Relaxed structures from a DFT study of Mo(NH)Br3 adsorbed on Mo/N-terminated β-Mo2N(001)

They can include metastable forms and reference structures, such as a clean host or a free molecule. Learned potentials proposed many of the starting structures, and made any amorphous part.

A slab (Br3HMo73N37), relaxed in rev-vdW-DF2 with the first 72 atoms held:
114
Lattice="12.0037 0 0 -3.0009 9.0027 0 0 0 25" pbc="T T F"
Mo 1.511 1.5 6
Mo 7.512 1.5 6
Mo -1.49 4.501 6
Mo 4.511 4.501 6
Mo 1.51 7.502 6
Mo 7.512 7.502 6
N 0.01 0 6.094
N 6.012 0 6.094
N 3.011 3.001 6.094
N 9.013 3.001 6.094
N 0.01 6.002 6.094
N 6.012 6.002 6.094
Mo 4.511 1.5 6.189
Mo 10.513 1.5 6.189
Mo 1.511 4.501 6.189
Mo 7.512 4.501 6.189
Mo -1.49 7.502 6.189
Mo 4.511 7.502 6.189
Mo 3.011 0 7.997
Mo 9.013 0 7.997
Mo 0.01 3.001 7.997
Mo 6.012 3.001 7.997
Mo 3.011 6.002 7.997
Mo 9.013 6.002 7.997
N 1.511 1.5 8.091
N 7.512 1.5 8.091
N -1.49 4.501 8.091
N 4.511 4.501 8.091
N 1.51 7.502 8.091
N 7.512 7.502 8.091
Mo 0.01 0 8.185
Mo 6.012 0 8.185
Mo 3.011 3.001 8.185
Mo 9.013 3.001 8.185
Mo 0.01 6.002 8.185
Mo 6.012 6.002 8.185
Mo 4.511 1.5 9.993
Mo 10.513 1.5 9.993
Mo 1.511 4.501 9.993
Mo 7.512 4.501 9.993
Mo -1.49 7.502 9.993
Mo 4.511 7.502 9.993
N 3.011 0 10.088
N 9.013 0 10.088
N 0.01 3.001 10.088
N 6.012 3.001 10.088
N 3.011 6.002 10.088
N 9.013 6.002 10.088
Mo 1.511 1.5 10.182
Mo 7.512 1.5 10.182
Mo -1.49 4.501 10.182
Mo 4.511 4.501 10.182
Mo 1.51 7.502 10.182
Mo 7.512 7.502 10.182
Mo 0.01 0 11.99
Mo 6.012 0 11.99
Mo 3.011 3.001 11.99
Mo 9.013 3.001 11.99
Mo 0.01 6.002 11.99
Mo 6.012 6.002 11.99
N 4.511 1.5 12.084
N 10.513 1.5 12.084
N 1.511 4.501 12.084
N 7.512 4.501 12.084
N -1.49 7.502 12.084
N 4.511 7.502 12.084
Mo 3.011 0 12.178
Mo 9.013 0 12.178
Mo 0.01 3.001 12.178
Mo 6.012 3.001 12.178
Mo 3.011 6.002 12.178
Mo 9.013 6.002 12.178
N 6.004 0.011 14.047
N 2.996 3.011 14.047
N 6.012 5.999 14.039
N -2.986 9.001 14.049
Mo 7.51 1.475 14.139
N 9.027 2.991 14.05
Mo 4.518 4.528 14.142
N 0.011 6.004 14.055
Mo 1.531 7.512 14.143
Mo 7.494 7.494 14.124
Mo 1.508 1.496 14.16
Mo 10.539 1.523 14.249
Mo -1.484 4.499 14.161
Mo 4.516 7.496 14.246
Mo 4.505 1.518 14.254
Mo 1.482 4.484 14.252
Mo 7.504 4.483 14.256
Mo -1.485 7.51 14.261
Mo 0.04 0.02 16.045
Mo 3 0.002 15.977
Mo 0.006 3.006 15.964
Mo 2.998 2.977 16.037
Mo 6.012 3.006 15.965
Mo 9.012 3.044 16.041
Mo -0.036 5.993 16.05
Mo 9.017 6.004 15.966
Mo 3.026 6.035 16.072
Mo 3.065 8.959 16.124
Mo 5.994 8.976 16.063
N 7.516 1.554 16.23
N 4.496 4.454 16.247
Mo 5.943 6.054 16.192
N 1.444 7.516 16.229
N 7.571 7.496 16.218
N 1.498 1.518 16.354
N -1.488 4.493 16.361
N 5.873 6.132 18.203
Mo 4.567 7.472 18.167
Br 5.726 0.329 18.701
Br 9.304 0.312 18.67
Br 2.695 5.769 18.682
H 6.324 5.648 18.99

A slab (Br3HMo73N37), relaxed in rev-vdW-DF2 with the first 72 atoms held:
114
Lattice="12.0037 0 0 -3.0009 9.0027 0 0 0 25" pbc="T T F"
Mo 1.511 1.5 6
Mo 7.512 1.5 6
Mo -1.49 4.501 6
Mo 4.511 4.501 6
Mo 1.51 7.502 6
Mo 7.512 7.502 6
N 0.01 0 6.094
N 6.012 0 6.094
N 3.011 3.001 6.094
N 9.013 3.001 6.094
N 0.01 6.002 6.094
N 6.012 6.002 6.094
Mo 4.511 1.5 6.188
Mo 10.513 1.5 6.188
Mo 1.511 4.501 6.188
Mo 7.512 4.501 6.188
Mo -1.49 7.502 6.188
Mo 4.511 7.502 6.188
Mo 3.011 0 7.997
Mo 9.013 0 7.997
Mo 0.01 3.001 7.997
Mo 6.012 3.001 7.997
Mo 3.011 6.002 7.997
Mo 9.013 6.002 7.997
N 1.511 1.5 8.091
N 7.512 1.5 8.091
N -1.49 4.501 8.091
N 4.511 4.501 8.091
N 1.51 7.502 8.091
N 7.512 7.502 8.091
Mo 0.01 0 8.185
Mo 6.012 0 8.185
Mo 3.011 3.001 8.185
Mo 9.013 3.001 8.185
Mo 0.01 6.002 8.185
Mo 6.012 6.002 8.185
Mo 4.511 1.5 9.993
Mo 10.513 1.5 9.993
Mo 1.511 4.501 9.993
Mo 7.512 4.501 9.993
Mo -1.49 7.502 9.993
Mo 4.511 7.502 9.993
N 3.011 0 10.088
N 9.013 0 10.088
N 0.01 3.001 10.088
N 6.012 3.001 10.088
N 3.011 6.002 10.088
N 9.013 6.002 10.088
Mo 1.511 1.5 10.182
Mo 7.512 1.5 10.182
Mo -1.49 4.501 10.182
Mo 4.511 4.501 10.182
Mo 1.51 7.502 10.182
Mo 7.512 7.502 10.182
Mo 0.01 0 11.99
Mo 6.012 0 11.99
Mo 3.011 3.001 11.99
Mo 9.013 3.001 11.99
Mo 0.01 6.002 11.99
Mo 6.012 6.002 11.99
N 4.511 1.5 12.084
N 10.513 1.5 12.084
N 1.511 4.501 12.084
N 7.512 4.501 12.084
N -1.49 7.502 12.084
N 4.511 7.502 12.084
Mo 3.011 0 12.178
Mo 9.013 0 12.178
Mo 0.01 3.001 12.178
Mo 6.012 3.001 12.178
Mo 3.011 6.002 12.178
Mo 9.013 6.002 12.178
N 6.007 0.009 14.042
N 9.025 2.99 14.048
N 6.02 5.998 14.042
Mo 7.49 1.5 14.118
N 2.999 3.013 14.053
Mo 4.511 4.531 14.147
N 0.012 6.001 14.056
Mo 1.534 7.506 14.145
Mo 7.518 7.479 14.113
N -2.987 9.001 14.052
Mo 1.502 1.502 14.162
Mo 10.556 1.534 14.247
Mo -1.48 4.495 14.161
Mo 4.501 7.491 14.234
Mo 4.512 1.524 14.256
Mo 1.484 4.482 14.255
Mo 7.507 4.476 14.253
Mo -1.495 7.494 14.267
Mo 0.042 0.019 16.047
Mo 0.002 2.991 15.974
Mo 2.994 2.971 16.043
Mo 6.009 2.998 15.966
Mo 9.031 3.026 16.038
Mo 9.02 5.998 15.973
Mo -0.009 8.997 15.971
Mo -0.027 5.987 16.051
Mo 3.023 6.025 16.084
Mo 5.951 6.032 16.111
Mo 3.057 8.954 16.112
Mo 5.988 8.969 16.115
N 7.504 1.555 16.222
N 4.502 4.448 16.242
N 1.442 7.516 16.231
N 7.579 7.473 16.21
N 1.5 1.511 16.362
N -1.479 4.485 16.359
Mo 4.576 7.567 18.124
N 5.906 8.88 18.121
Br 5.723 0.303 18.698
Br 2.739 5.743 18.681
Br 6.307 5.705 18.699
H 9.418 0.368 18.864
